Relaxed structures: P-6m2 LiPd(10-11) on F-43m BeS(110)

5 cells of LiPd(10-11) on 4 of BeS(110), with [1-543] along [1-1-1]; the film is strained by +2.0% and −0.3% in the plane and −0.7% along its normal. The learned potential PET-MAD placed the film on the substrate, for up to three pairs of terminations. DFT then relaxed up to 6 Å on each side of the interface, with the rest of the substrate held and the rest of the film rigid, and the same atoms of each slab alone.

The interface (44 Be, 30 Li, 30 Pd and 44 S atoms), relaxed in r2SCAN+rVV10:
148
Lattice="6.8798 4.8647 0 -6.8798 4.8647 0 0 0 43.2" pbc="T T F"
S -1.723 3.59 6.927
S 1.717 3.59 6.927
S -1.723 8.455 6.927
S 1.717 8.455 6.927
Be -3.442 4.526 7.418
Be -0.002 4.526 7.418
Be 3.438 4.526 7.418
Be -0.002 9.39 7.418
S 0.002 1.22 8.735
Be -1.718 2.434 8.677
Be 1.722 2.434 8.677
S -3.438 6.085 8.735
S 0.002 6.085 8.735
S 3.441 6.085 8.735
Be -1.718 7.299 8.677
Be 1.722 7.299 8.677
S -1.72 3.641 10.433
S 1.72 3.641 10.433
S -1.72 8.506 10.433
S 1.72 8.506 10.433
Be -3.439 4.861 10.463
Be 0.001 4.861 10.463
Be 3.441 4.861 10.463
Be 0.001 9.726 10.463
S 0 1.216 12.156
Be -1.72 2.432 12.156
Be 1.72 2.432 12.156
S -3.44 6.081 12.156
S 0 6.081 12.156
S 3.44 6.081 12.156
Be -1.72 7.297 12.156
Be 1.72 7.297 12.156
Be 0 0 13.876
S -5.16 3.649 13.876
S -1.72 3.648 13.876
S 1.72 3.648 13.876
S 5.16 3.648 13.876
Be -3.44 4.865 13.876
Be 0 4.865 13.876
Be 3.44 4.865 13.876
S 0 1.216 15.596
Be -1.72 2.432 15.596
Be 1.72 2.432 15.596
S -3.44 6.081 15.596
S 0 6.081 15.596
S 3.44 6.081 15.596
Be -1.72 7.297 15.596
Be 1.72 7.297 15.596
Be 0 0 17.316
S -5.16 3.648 17.316
S -1.72 3.648 17.316
S 1.72 3.648 17.316
S 5.16 3.648 17.316
Be -3.44 4.865 17.316
Be 0 4.865 17.316
Be 3.44 4.865 17.316
S 0 1.216 19.036
Be -1.72 2.432 19.036
Be 1.72 2.432 19.036
S -3.44 6.081 19.036
S 0 6.081 19.036
S 3.44 6.081 19.036
Be -1.72 7.297 19.036
Be 1.72 7.297 19.036
S -1.717 3.647 20.745
S 1.722 3.65 20.732
S 5.157 3.65 20.731
Be -3.44 4.852 20.746
S 1.717 8.512 20.745
Be 0.005 4.86 20.753
Be 3.44 4.869 20.764
Be -0.005 9.725 20.753
Be -1.72 2.422 22.444
Be 1.722 2.396 22.399
Be -1.723 7.261 22.398
Be 1.72 7.287 22.444
S -0.009 1.215 22.485
S -3.44 6.072 22.468
S 0.009 6.08 22.484
S 3.44 6.082 22.513
S 1.708 3.598 24.096
S -1.709 8.463 24.096
S -5.15 3.659 24.172
S -1.73 3.659 24.172
Be -3.44 4.828 24.151
Be 0.058 4.798 24.155
Be 3.44 4.77 24.206
Be -0.059 9.662 24.156
Li -3.436 2.44 25.565
Li -0.542 2.372 25.711
Li 0.554 7.235 25.716
Li 2.12 2.343 25.942
Li -2.108 7.207 25.944
Pd 2.024 5.092 26.141
Pd 4.863 5.093 26.14
Pd -6.113 5.075 26.277
Pd -0.758 5.075 26.279
Pd -3.435 5.12 26.424
Li 3.444 3.751 27.948
Li -4.821 3.596 27.969
Li -2.051 3.595 27.969
Li 0.692 3.707 27.962
Li -0.684 8.573 27.962
Pd -0.675 1.468 28.231
Pd 0.683 6.333 28.233
Pd 3.443 6.315 28.169
Pd 2.061 1.514 28.359
Pd -2.054 6.379 28.36
Li -6.198 4.932 29.999
Li -3.437 4.912 29.996
Li -0.675 4.931 29.999
Li 2.074 4.951 29.988
Li 4.813 4.952 29.988
Pd -2.065 2.672 30.309
Pd 0.682 2.707 30.332
Pd 3.443 2.724 30.344
Pd 2.072 7.537 30.309
Pd -0.675 7.572 30.333
Li -0.685 1.316 32.06
Li -4.813 6.181 32.06
Li -2.061 6.181 32.06
Li 0.69 6.181 32.06
Li 3.442 6.181 32.06
Pd -3.436 3.952 32.358
Pd -0.684 3.952 32.358
Pd 2.068 3.952 32.358
Pd 4.82 3.952 32.358
Pd 0.692 8.817 32.358
Li -2.064 2.614 34.126
Li 0.688 2.614 34.126
Li 3.44 2.614 34.126
Li -0.688 7.478 34.126
Li 2.064 7.478 34.126
Pd -4.811 5.194 34.389
Pd -2.059 5.194 34.389
Pd 0.693 5.194 34.389
Pd 3.444 5.194 34.389
Pd 6.197 5.194 34.389
Pd -2.058 1.628 36.345
Pd 0.694 1.628 36.345
Li -3.437 3.903 36.333
Li -0.685 3.903 36.333
Li 2.067 3.903 36.333
Li 4.819 3.903 36.333
Pd -3.434 6.493 36.345
Pd -0.682 6.493 36.345
Pd 2.07 6.493 36.345
Li 0.691 8.768 36.333

The strained slab of P-6m2 LiPd(10-11) alone (30 Li and 30 Pd atoms), relaxed in r2SCAN+rVV10:
60
Lattice="6.8798 4.8647 0 -6.8798 4.8647 0 0 0 24" pbc="T T F"
Li -0.68 2.4 6.683
Li 2.073 2.397 6.686
Li -2.057 7.26 6.686
Li 0.695 7.266 6.683
Li 3.448 7.262 6.685
Pd -6.187 5.039 7.264
Pd -3.434 5.037 7.264
Pd -0.682 5.039 7.264
Pd 2.069 5.039 7.263
Pd 4.821 5.038 7.263
Li -4.811 3.655 8.873
Li -2.057 3.655 8.873
Li 0.695 3.656 8.874
Li 3.446 3.658 8.875
Li -0.683 8.521 8.874
Pd -0.683 1.478 9.21
Pd 2.069 1.478 9.21
Pd -2.059 6.343 9.21
Pd 0.693 6.343 9.21
Pd 3.445 6.342 9.211
Li -6.187 4.943 10.906
Li -3.435 4.942 10.905
Li -0.683 4.942 10.906
Li 2.069 4.943 10.908
Li 4.821 4.943 10.908
Pd -2.059 2.712 11.26
Pd 0.693 2.713 11.259
Pd 3.445 2.713 11.259
Pd -0.683 7.577 11.259
Pd 2.069 7.577 11.26
Li -0.685 1.337 12.976
Li -4.812 6.202 12.976
Li -2.061 6.202 12.976
Li 0.691 6.202 12.976
Li 3.443 6.202 12.976
Pd -3.435 3.973 13.273
Pd -0.683 3.973 13.273
Pd 2.069 3.973 13.273
Pd 4.821 3.973 13.273
Pd 0.693 8.838 13.273
Li -2.063 2.635 15.041
Li 0.689 2.635 15.041
Li 3.441 2.635 15.041
Li -0.687 7.499 15.041
Li 2.065 7.499 15.041
Pd -4.81 5.215 15.304
Pd -2.058 5.215 15.304
Pd 0.693 5.215 15.304
Pd 3.445 5.215 15.304
Pd 6.197 5.215 15.304
Li -3.436 3.924 17.249
Li -0.684 3.924 17.249
Li 2.068 3.924 17.249
Li 4.82 3.924 17.249
Li 0.692 8.789 17.249
Pd -2.057 1.649 17.261
Pd 0.695 1.649 17.261
Pd -3.433 6.514 17.261
Pd -0.681 6.514 17.261
Pd 2.071 6.514 17.261
